Relaxed point defects in ZnMgSe2 (Pna21)

Each is one defect in a periodic cell, named by the atoms that it adds and removes. Nearby atoms may have rearranged, and its site needn't be the most stable one. Unless it was free, the lattice is the bulk crystal's, which may come from another functional.

Mg in place of one Se atom (Mg13Se23Zn12, charge -2), relaxed in r2SCAN+rVV10:
48
Lattice="-7.0796 0 6.6786 0 -8.202 6.6786 7.0796 8.202 6.6786" pbc="T T T"
Se 0.461 1.255 2.492
Zn -0.522 -0.86 3.269
Se -0.398 -0.93 5.68
Se 3.039 5.078 5.702
Se -0.5 -5.12 5.901
Se -4.051 0.977 5.994
Se 2.984 1.082 5.971
Se -0.576 2.957 6.189
Zn 4.144 3.147 6.666
Mg -2.686 -1.12 6.846
Zn 0.664 0.942 6.813
Mg 0.629 -2.943 7.054
Zn -1.485 -3.029 8.65
Se 4.087 3.129 9.145
Se -3.115 -5.075 9.155
Se -6.535 -2.963 9.181
Se 4.299 -1.078 9.207
Se -3.035 3.188 9.215
Se 4.187 7.143 9.208
Se 0.517 0.737 9.25
Se -3.083 -1.041 9.396
Se 0.684 5.137 9.358
Zn 2.48 -2.973 9.511
Mg 2.968 0.955 9.955
Mg -0.602 2.963 9.995
Mg 6.482 3.117 10.035
Mg -4.111 -7.217 10.12
Zn -4.27 -3.062 10.091
Mg 0.15 -1.782 10.14
Mg -4.24 1.108 10.077
Zn 3.038 5.138 10.063
Mg -0.515 -4.755 10.351
Se -4.093 -3.175 12.539
Se 3.001 1.114 12.547
Se 3.088 5.093 12.503
Se -0.468 7.284 12.515
Se -0.37 -0.996 12.576
Se -0.572 3.001 12.589
Mg -2.811 -1.061 13.316
Mg 4.166 -1.047 13.303
Mg 0.667 5.129 13.301
Zn -6.415 -7.106 13.388
Zn 0.68 1.033 13.413
Zn 4.241 3.094 13.368
Zn -2.962 -5.162 13.465
Mg 0.732 -3.111 13.464
Se 0.602 1.015 15.878
Zn -0.518 -1.011 16.719

Mg in place of one Se atom (Mg13Se23Zn12, charge -4), loosely relaxed in r2SCAN+rVV10:
48
Lattice="-7.0796 0 6.6786 0 -8.202 6.6786 7.0796 8.202 6.6786" pbc="T T T"
Se 0.391 0.813 2.497
Zn -0.597 -1.163 3.455
Se 3.12 5.177 5.769
Se -0.651 -5.219 5.892
Se -0.469 -1.068 5.875
Se 2.934 1.159 5.867
Se -0.715 2.831 5.899
Se -4.193 1.079 6.022
Zn 4.112 3.197 6.632
Zn 0.637 1.004 6.749
Mg -2.846 -1.001 6.836
Mg 0.637 -3.186 7.058
Se -3.206 -5.109 9.148
Se 4.182 3.406 9.121
Se 4.239 -0.764 9.16
Se 0.741 0.982 9.189
Se -2.891 3.227 9.204
Se 0.603 5.163 9.164
Se -6.428 -3.08 9.268
Se -3.003 -0.927 9.328
Se 4.137 7.199 9.336
Zn 1.528 -4.003 9.407
Zn -0.542 -2.646 9.416
Mg 1.776 -1.455 9.696
Mg -0.727 -5.2 9.946
Mg -4.261 1.229 9.946
Mg 3.112 1.349 9.992
Mg -0.518 3.041 10.028
Mg 6.51 3.049 10.043
Zn 2.822 5.25 10.05
Zn -4.053 -2.955 10.057
Mg -4.207 -7.171 10.163
Mg 0.596 -3.195 11.959
Se -0.466 -0.904 12.447
Se -4.066 -3.106 12.496
Se 3.027 5.127 12.523
Se -0.55 7.215 12.518
Se 2.936 1.122 12.58
Se -0.565 3.003 12.632
Mg -2.819 -0.962 13.265
Zn -6.545 -7.184 13.436
Mg 4.12 -1.006 13.448
Zn 4.124 3.094 13.404
Mg 0.616 5.119 13.389
Zn -2.95 -5.087 13.495
Zn 0.586 0.953 13.453
Se 0.533 0.92 15.92
Zn -0.59 -1.152 16.724

Mg in place of one Se atom (Mg13Se23Zn12, charge +3, atomic moments summing to 0.3 μB), relaxed in r2SCAN+rVV10:
48
Lattice="-7.0796 0 6.6786 0 -8.202 6.6786 7.0796 8.202 6.6786" pbc="T T T"
Se 0.544 0.948 2.387
Zn -0.617 -0.962 3.358
Mg 0.602 -3.18 5.613
Se 2.953 5.112 5.744
Se -0.697 -5.325 5.801
Se -0.554 -0.979 5.811
Se -4.2 1.036 5.84
Se 2.911 1.067 5.891
Se -0.629 2.92 5.897
Mg -2.972 -1.08 6.554
Zn 4.133 3.026 6.617
Zn 0.606 0.952 6.681
Se -3.054 -5.12 9.034
Se 4.084 3.342 9.014
Se -2.989 -1.131 9.13
Se -2.982 3.001 9.077
Se 0.582 0.841 9.177
Se 0.574 5.143 9.239
Se 4.076 -1.062 9.27
Se 4.153 7.155 9.258
Se -6.456 -3.039 9.397
Mg 3.055 1.287 9.861
Mg 6.425 2.977 9.91
Mg -4.231 -7.195 9.975
Zn 3.182 -3.246 9.972
Zn -4.045 -3.133 10.011
Zn -0.831 -0.991 9.997
Mg -4.197 0.956 10.016
Mg -0.587 3.018 10.017
Zn 2.884 5.228 10.033
Mg -0.779 -5.389 10.06
Mg 1.759 -1.098 11.015
Se -0.538 -1.052 12.45
Se 2.831 0.965 12.445
Se -3.977 -3.19 12.462
Se 2.939 5.003 12.453
Se -0.521 7.15 12.488
Se -0.643 3.01 12.563
Zn -6.499 -7.239 13.3
Zn -2.975 -5.241 13.301
Zn 4.107 3.067 13.271
Mg 0.553 -3.215 13.408
Mg -2.999 -1.043 13.363
Mg 4.219 -1.012 13.416
Zn 0.511 1.037 13.36
Mg 0.599 5.074 13.455
Se 0.465 0.867 15.764
Zn -0.609 -1.098 16.743

Mg in place of one Se atom (Mg13Se23Zn12, charge -1, atomic moments summing to 0.4 μB), relaxed in r2SCAN+rVV10:
48
Lattice="-7.0796 0 6.6786 0 -8.202 6.6786 7.0796 8.202 6.6786" pbc="T T T"
Se 0.523 1.151 2.499
Zn -0.534 -0.915 3.342
Se 3.057 5.07 5.733
Se -0.421 -0.938 5.768
Se -0.533 -5.141 5.929
Se 2.986 1.086 5.95
Se -4.093 1.061 5.968
Se -0.565 3.022 6.053
Zn 4.149 3.127 6.691
Mg -2.789 -1.006 6.781
Zn 0.66 1.01 6.765
Mg 0.654 -3.006 7.031
Zn -1.523 -3.05 8.54
Se -3.079 -5.087 9.197
Se -6.498 -2.97 9.225
Se 4.249 -1.091 9.224
Se 0.527 0.824 9.208
Se 4.101 3.141 9.163
Se -3.025 3.222 9.199
Se 4.202 7.132 9.237
Se -2.978 -1.057 9.372
Se 0.685 5.148 9.368
Zn 2.504 -2.975 9.733
Mg 0.123 -1.656 10.036
Mg 2.971 0.985 9.962
Mg -0.608 3.004 10.031
Mg 6.496 3.101 10.046
Mg -4.151 -7.244 10.094
Zn -4.237 -3.042 10.117
Mg -4.163 1.11 10.061
Zn 3.037 5.134 10.086
Mg -0.514 -4.885 10.187
Se -0.392 -1.04 12.52
Se 3.1 5.094 12.537
Se -0.466 7.257 12.514
Se -4.086 -3.137 12.564
Se 2.979 1.088 12.561
Se -0.575 2.993 12.609
Mg -2.81 -1.033 13.342
Mg 4.182 -1.05 13.329
Mg 0.67 5.115 13.336
Zn -6.45 -7.135 13.395
Zn -2.924 -5.119 13.447
Zn 0.648 0.995 13.377
Zn 4.199 3.049 13.375
Mg 0.75 -3.098 13.49
Se 0.568 0.986 15.846
Zn -0.552 -1.028 16.722

Mg in place of one Se atom (Mg13Se23Zn12, charge -3, atomic moments summing to 0.4 μB), loosely relaxed in r2SCAN+rVV10:
48
Lattice="-7.0796 0 6.6786 0 -8.202 6.6786 7.0796 8.202 6.6786" pbc="T T T"
Se 0.442 1.211 2.496
Zn -0.493 -0.91 3.311
Se -0.371 -1.003 5.721
Se 3.057 5.055 5.737
Se -0.508 -5.136 5.906
Se -4.044 0.956 6.026
Se 2.958 1.117 5.992
Se -0.603 2.94 6.087
Zn 0.627 0.946 6.791
Zn 4.133 3.16 6.766
Mg -2.671 -1.164 6.892
Mg 0.752 -3.044 7.117
Zn -1.476 -3.031 8.532
Se -3.081 -5.078 9.133
Se -6.503 -2.996 9.182
Se 4.325 -1.06 9.184
Se 0.49 0.799 9.237
Se 4.097 3.095 9.231
Se -3.059 3.257 9.224
Se 4.206 7.123 9.22
Se 0.668 5.118 9.288
Se -3.086 -0.96 9.446
Zn 2.369 -2.867 9.504
Zn -4.197 -3.042 10.039
Mg 2.937 0.901 9.979
Mg -0.642 2.99 10.017
Zn 3.008 5.13 10.039
Mg -4.047 -7.211 10.149
Mg -4.26 1.172 10.092
Mg 6.508 3.092 10.055
Mg -0.405 -4.695 10.237
Mg 0.085 -1.713 10.153
Se -4.042 -3.191 12.471
Se 3.052 5.099 12.479
Se -0.474 7.275 12.498
Se -0.422 -0.963 12.603
Se 2.987 1.097 12.564
Se -0.586 2.995 12.614
Mg 4.16 -1.065 13.314
Mg -2.861 -1.047 13.302
Zn 4.228 3.107 13.345
Mg 0.647 5.123 13.307
Zn -6.422 -7.116 13.405
Mg 0.698 -3.119 13.364
Zn 0.672 1.028 13.439
Zn -2.96 -5.163 13.478
Se 0.659 1.008 15.907
Zn -0.495 -1.019 16.69

Zn in place of one Se atom (Mg12Se23Zn13, charge +4), relaxed in r2SCAN+rVV10:
48
Lattice="-7.0796 0 6.6786 0 -8.202 6.6786 7.0796 8.202 6.6786" pbc="T T T"
Se 0.508 0.852 2.447
Zn -0.619 -1.068 3.403
Mg 0.557 -3.249 5.484
Se -0.748 3.151 5.837
Se -4.198 1.102 5.909
Se 3.107 4.998 5.891
Se -0.696 -5.313 5.995
Se -0.428 -0.957 5.977
Se 2.916 0.998 5.982
Mg -2.961 -1.014 6.635
Zn 0.474 1.292 6.602
Zn 4.181 3.013 6.818
Zn 1.868 -0.927 7.414
Se 3.819 -1.128 9.109
Se 0.561 0.89 9.064
Se -3.198 -5.094 9.176
Se -3.017 -1.125 9.21
Se -3.012 3.004 9.185
Se 3.935 3.083 9.212
Se 0.598 5.101 9.214
Se 4.129 7.089 9.412
Se -6.524 -3.148 9.48
Mg -4.324 -7.241 10.027
Mg -0.954 -5.59 10.066
Zn -4.1 -3.086 10.136
Zn -0.93 -0.634 10.111
Mg -4.246 0.947 10.071
Mg 6.276 2.868 10.095
Mg -0.597 3.038 10.071
Zn 2.904 5.094 10.127
Mg 2.892 1.015 10.218
Zn 3.517 -3.183 10.261
Se -0.259 -1.028 12.334
Se -0.562 7.11 12.533
Se -4.051 -2.985 12.644
Se -0.627 2.937 12.625
Se 2.963 5.066 12.558
Se 2.964 1.036 12.722
Zn -6.509 -7.288 13.335
Mg -2.521 -0.975 13.307
Zn -3.076 -5.138 13.432
Mg 0.712 -3.146 13.354
Zn 0.647 1.022 13.381
Zn 4.06 3.098 13.406
Mg 4.174 -1.054 13.53
Mg 0.595 5.028 13.482
Se 0.369 0.852 15.799
Zn -0.411 -1.148 16.822

Zn in place of one Se atom (Mg12Se23Zn13, charge -2), relaxed in r2SCAN+rVV10:
48
Lattice="-7.0796 0 6.6786 0 -8.202 6.6786 7.0796 8.202 6.6786" pbc="T T T"
Zn 0.359 0.722 2.226
Zn -0.413 -1.022 3.495
Se -0.688 -5.089 5.686
Se -4.155 1.117 5.765
Se 3.034 5.103 5.773
Se -0.633 3.019 5.939
Se -0.605 -1.027 5.989
Se 2.904 1.078 6.032
Mg 0.599 -3.14 6.695
Zn 0.534 1.008 6.718
Zn 4.084 3.094 6.715
Mg -3.031 -0.954 6.755
Se -2.697 -5.105 9.139
Se -3.007 3.141 9.123
Se -6.331 -3.173 9.215
Se 4.153 -1.082 9.191
Se 0.501 1.007 9.194
Se 4.046 3.12 9.154
Se 0.634 5.123 9.183
Se 4.212 7.011 9.249
Se 0.591 -2.89 9.25
Se -3.135 -0.915 9.331
Mg -4.003 -7.2 9.903
Mg 6.5 3.004 9.85
Zn -4.003 -3.151 9.963
Zn 2.935 -3.072 9.979
Zn -0.751 -0.949 9.968
Mg 2.918 0.997 10.009
Mg -0.653 3.105 10.032
Mg -0.104 -5.225 10.066
Zn 2.936 5.138 10.055
Mg -4.575 1.341 10.181
Se -0.517 7.231 12.338
Se -0.538 -0.977 12.444
Se -4.08 -3.149 12.451
Se 2.983 5.082 12.511
Se 2.937 1.084 12.584
Se -0.648 3.027 12.603
Zn -2.975 -5.151 13.34
Mg 0.63 -3.093 13.309
Mg -2.931 -1.049 13.316
Zn 0.586 1.019 13.336
Zn -6.528 -6.991 13.357
Mg 4.25 -1.006 13.378
Zn 4.17 3.099 13.37
Mg 0.58 5.181 13.365
Se 0.61 0.879 15.768
Zn -0.592 -1.116 16.634

Zn in place of one Se atom (Mg12Se23Zn13, charge -4), loosely relaxed in r2SCAN+rVV10:
48
Lattice="-7.0796 0 6.6786 0 -8.202 6.6786 7.0796 8.202 6.6786" pbc="T T T"
Zn -0.568 0.941 2.087
Mg 1.893 1.008 2.983
Zn -0.127 -0.933 3.467
Se -3.971 1.159 5.645
Se 2.794 1.15 5.736
Se -0.568 -5.212 5.807
Se 3.196 5.276 5.879
Se -0.558 -1.048 6.017
Se -0.612 3.109 6.019
Zn 4.016 3.076 6.636
Mg -3.011 -0.985 6.663
Zn 0.543 1.022 6.704
Mg 0.579 -3.173 6.79
Se 4.076 2.955 9.111
Se -3.219 3.052 9.147
Se 0.571 5.025 9.146
Se -2.931 -4.708 9.199
Se -6.541 -3.225 9.177
Se 4.211 -1.092 9.159
Se -3.117 -0.818 9.244
Se 0.516 1.002 9.193
Se 0.64 -2.874 9.359
Se 4.205 6.734 9.414
Mg -3.303 -7.191 9.791
Zn -4.272 -2.874 9.958
Zn -0.761 -0.956 9.967
Mg -0.808 3.04 9.959
Mg -0.474 -5.117 10.086
Zn 3.009 -3.061 10.1
Mg 2.928 0.921 10.073
Zn 2.858 4.923 10.085
Se -0.344 7.166 12.254
Se -4.129 -3.049 12.472
Se -0.567 -0.945 12.463
Se -0.674 2.954 12.539
Se 2.999 4.984 12.545
Se 3.012 1.061 12.625
Mg 0.743 -3.02 13.277
Mg -3.017 -0.904 13.274
Mg 0.582 5.073 13.328
Zn -2.988 -5.062 13.373
Zn 0.641 1.018 13.375
Zn 4.284 3.058 13.473
Zn -6.174 -7.28 13.599
Mg 4.714 -0.638 13.755
Se 0.828 0.874 15.785
Zn -0.459 -1.072 16.545
Mg -0.551 2.862 16.641

Zn in place of one Se atom (Mg12Se23Zn13, charge +3, atomic moments summing to 0.5 μB), loosely relaxed in r2SCAN+rVV10:
48
Lattice="-7.0796 0 6.6786 0 -8.202 6.6786 7.0796 8.202 6.6786" pbc="T T T"
Se 0.547 0.891 2.416
Zn -0.612 -1.024 3.369
Mg 0.559 -3.204 5.526
Se 3.044 5.044 5.842
Se -0.712 -5.302 5.919
Se -0.502 -0.941 5.893
Se -4.188 1.084 5.896
Se 2.928 1.058 5.935
Se -0.672 3.051 5.9
Mg -2.963 -1.028 6.629
Zn 0.598 1.137 6.613
Zn 4.133 3.044 6.74
Zn 1.453 -1.497 8.105
Se 0.58 0.894 9.107
Se -3.108 -5.089 9.154
Se -2.971 -1.113 9.207
Se 4.075 -1.078 9.211
Se -2.986 3.034 9.152
Se 3.967 3.121 9.163
Se 0.612 5.146 9.229
Se 4.151 7.098 9.335
Se -6.478 -3.102 9.455
Mg -4.256 -7.229 10.014
Mg 6.322 2.919 10.018
Mg -0.874 -5.553 10.113
Zn -4.055 -3.091 10.117
Mg -4.203 0.978 10.064
Mg -0.581 3.078 10.072
Zn 2.923 5.12 10.094
Zn 3.47 -3.157 10.205
Zn -0.884 -0.673 10.171
Mg 2.946 1.041 10.168
Se -0.423 -1.009 12.451
Se 2.966 5.055 12.533
Se -0.548 7.138 12.513
Se -4.037 -3.079 12.601
Se -0.635 2.981 12.624
Se 2.91 1.04 12.679
Zn -6.512 -7.252 13.306
Mg -2.782 -0.971 13.32
Zn -3.015 -5.167 13.388
Mg 0.656 -3.127 13.367
Zn 0.593 1.028 13.396
Zn 4.057 3.072 13.377
Mg 4.169 -1.034 13.457
Mg 0.6 5.062 13.469
Se 0.443 0.883 15.819
Zn -0.54 -1.109 16.765

Zn in place of one Se atom (Mg12Se23Zn13, charge -1, atomic moments summing to 0.4 μB), relaxed in r2SCAN+rVV10:
48
Lattice="-7.0796 0 6.6786 0 -8.202 6.6786 7.0796 8.202 6.6786" pbc="T T T"
Zn 0.299 0.682 2.134
Zn -0.324 -0.982 3.636
Se -0.69 -5.048 5.659
Se -4.148 1.117 5.767
Se 3.038 5.113 5.79
Se -0.619 3.004 5.928
Se 2.871 1.078 5.99
Se -0.581 -1.026 6.053
Mg 0.631 -3.152 6.712
Mg -3.037 -0.979 6.719
Zn 4.08 3.089 6.686
Zn 0.538 1.017 6.78
Se -2.763 -5.117 9.111
Se -3.088 3.077 9.143
Se 4.032 3.12 9.126
Se -6.349 -3.079 9.218
Se 4.159 -1.087 9.202
Se 0.502 0.998 9.229
Se 0.629 5.146 9.203
Se 0.612 -2.96 9.272
Se -3.077 -0.984 9.298
Se 4.307 7.058 9.271
Mg 6.487 3.061 9.814
Mg -4.041 -7.217 9.898
Mg -0.298 -5.221 10.039
Zn -4.027 -3.164 9.976
Zn 2.961 -3.071 10.007
Zn -0.698 -0.988 10
Mg 2.928 0.998 10.029
Mg -0.687 3.103 10.029
Zn 2.968 5.159 10.017
Mg -4.511 1.102 10.134
Se -0.493 7.293 12.382
Se -4.061 -3.157 12.453
Se -0.542 -0.974 12.46
Se 2.978 5.08 12.476
Se 2.939 1.083 12.595
Se -0.652 3.041 12.599
Zn -6.499 -6.899 13.292
Mg 0.629 -3.086 13.322
Mg -2.937 -1.037 13.325
Zn 0.583 1.031 13.325
Zn 4.163 3.104 13.33
Mg 0.582 5.191 13.342
Zn -2.965 -5.158 13.353
Mg 4.251 -1.001 13.384
Se 0.59 0.918 15.764
Zn -0.581 -1.071 16.655

Zn in place of one Se atom (Mg12Se23Zn13, charge -3, atomic moments summing to 0.4 μB), loosely relaxed in r2SCAN+rVV10:
48
Lattice="-7.0796 0 6.6786 0 -8.202 6.6786 7.0796 8.202 6.6786" pbc="T T T"
Zn -0.524 0.814 2.068
Zn 0.195 -0.73 3.742
Se -3.949 1.15 5.624
Se -0.555 -5.23 5.824
Se 2.848 1.137 5.753
Se 3.109 5.149 5.815
Se -0.581 3.053 5.997
Se -0.517 -1.04 6.098
Mg -2.988 -0.979 6.662
Zn 4.061 3.025 6.683
Mg 0.622 -3.192 6.77
Zn 0.623 1.025 6.768
Se -3.16 3.03 9.122
Se 4.074 3.037 9.143
Se -3.009 -4.808 9.158
Se -6.547 -3.062 9.223
Se 4.168 -1.096 9.181
Se -3.015 -0.891 9.235
Se 0.55 0.983 9.233
Se 0.562 5.079 9.194
Se 0.611 -3.029 9.345
Se 4.222 6.91 9.282
Mg -4.965 0.975 9.579
Mg -3.777 -7.19 9.738
Zn 2.974 -3.106 10.024
Zn -4.25 -2.895 9.951
Zn -0.674 -1.031 9.957
Mg -0.763 3.033 9.996
Mg 6.521 3.006 9.974
Zn 2.9 5.07 10.017
Mg -0.608 -5.234 10.089
Mg 2.956 0.968 10.089
Se -0.409 7.243 12.364
Se -4.086 -3.074 12.462
Se -0.54 -0.951 12.46
Se 3.007 5.039 12.49
Se 2.986 1.086 12.647
Se -0.65 3.009 12.57
Zn -2.948 -5.079 13.347
Mg 0.684 -3.041 13.314
Mg -2.984 -0.923 13.28
Zn 0.607 1.037 13.365
Zn 4.275 3.108 13.418
Mg 0.603 5.135 13.363
Mg 4.376 -0.96 13.47
Zn -6.085 -7.195 13.605
Se 0.678 0.914 15.795
Zn -0.534 -1.07 16.64

One interstitial Mg atom (Mg25Se48Zn24, charge +2), relaxed in r2SCAN+rVV10:
97
Lattice="-7.0796 -8.202 -6.6786 -7.0796 8.202 -6.6786 14.1591 0 -6.6786" pbc="T T T"
Se 0.548 0.97 -17.595
Zn 2.977 -3.079 -16.687
Zn -0.551 -1.03 -16.675
Mg -4.145 1.012 -16.715
Mg 2.93 0.972 -16.72
Se -7.593 -0.962 -14.256
Se 3.017 5.083 -14.25
Se -4.057 -3.126 -14.232
Se 3.024 -3.132 -14.245
Se -0.521 -0.984 -14.227
Se 2.912 1.082 -14.169
Se -4.18 1.099 -14.141
Se -0.572 2.98 -14.142
Zn 4.138 -5.132 -13.393
Mg 0.623 -3.099 -13.369
Mg -9.976 -1.043 -13.379
Mg -2.921 -1.009 -13.368
Mg 4.179 -1.012 -13.415
Zn -6.496 1.024 -13.358
Zn -2.882 3.034 -13.387
Mg 0.615 5.113 -13.364
Zn 0.599 0.985 -13.334
Zn 4.072 3.067 -13.339
Se -10.047 3.176 -10.95
Se 0.534 -7.227 -10.905
Se -2.992 -5.066 -10.893
Se 4.092 -5.095 -10.948
Se 4.209 -1.049 -10.856
Se -6.562 0.938 -10.928
Se 0.52 0.936 -10.874
Se 7.623 0.971 -10.917
Se -2.993 3.138 -10.948
Se 4.064 3.129 -10.898
Se -6.395 -3.029 -10.803
Se 0.681 -3.028 -10.785
Se 7.698 -3.023 -10.817
Se -9.957 -1.097 -10.82
Se -2.884 -1.074 -10.78
Se 0.657 5.177 -10.799
Se 7.738 5.188 -10.791
Se 4.202 7.121 -10.79
Zn 3.048 -3.058 -10.127
Mg -4.158 1.039 -10.122
Mg 10.006 1.051 -10.063
Zn -4.047 5.127 -10.059
Mg -7.687 -5.1 -10.046
Mg -0.595 -5.111 -10.045
Mg 6.467 -5.134 -10.024
Zn -4.075 -3.066 -10.031
Zn 9.959 -3.049 -9.978
Zn -7.638 -1.073 -10.028
Zn -0.56 -1.075 -10.02
Zn 6.507 -1.013 -10.026
Mg 2.928 1.013 -10.033
Mg -7.635 3.007 -9.956
Mg -0.595 3.08 -10.045
Mg 6.468 3.09 -10.03
Zn 2.986 5.136 -10.002
Zn -0.546 7.158 -10.03
Se 3.271 -3.111 -7.672
Se -7.569 -0.985 -7.584
Se 6.62 -0.952 -7.585
Se -4.294 1.279 -7.578
Se -4.096 5.106 -7.625
Se -7.625 7.214 -7.581
Se -4.242 -7.219 -7.528
Se -7.688 -5.173 -7.488
Se -3.975 -3.1 -7.508
Se -0.575 -1.091 -7.483
Se 2.875 1.081 -7.464
Se 10.009 1.085 -7.511
Se -0.641 2.996 -7.479
Se 6.438 3.015 -7.463
Se -0.649 -5.103 -7.411
Se -7.755 3.043 -7.435
Mg 0.957 -3.108 -6.87
Mg -3.07 -0.735 -6.892
Zn -3.078 -5.318 -6.786
Zn -6.569 -7.178 -6.673
Mg -6.45 -3.087 -6.69
Mg 11.222 -1.005 -6.669
Mg 4.24 -0.948 -6.715
Zn -6.577 1.044 -6.669
Zn 0.558 1.007 -6.685
Zn 7.685 1.053 -6.69
Zn -2.951 3.148 -6.706
Zn 4.111 3.074 -6.684
Mg -6.465 5.119 -6.665
Mg 0.627 5.105 -6.702
Mg -1.743 -3.085 -5.66
Se -2.874 -1.12 -4.262
Se -2.993 3.139 -4.263
Se 0.574 -3.041 -4.246
Se 4.194 -1.087 -4.157
Se 0.525 0.982 -4.245
Mg 2.939 1.007 -3.421
Zn -0.53 -0.974 -3.316
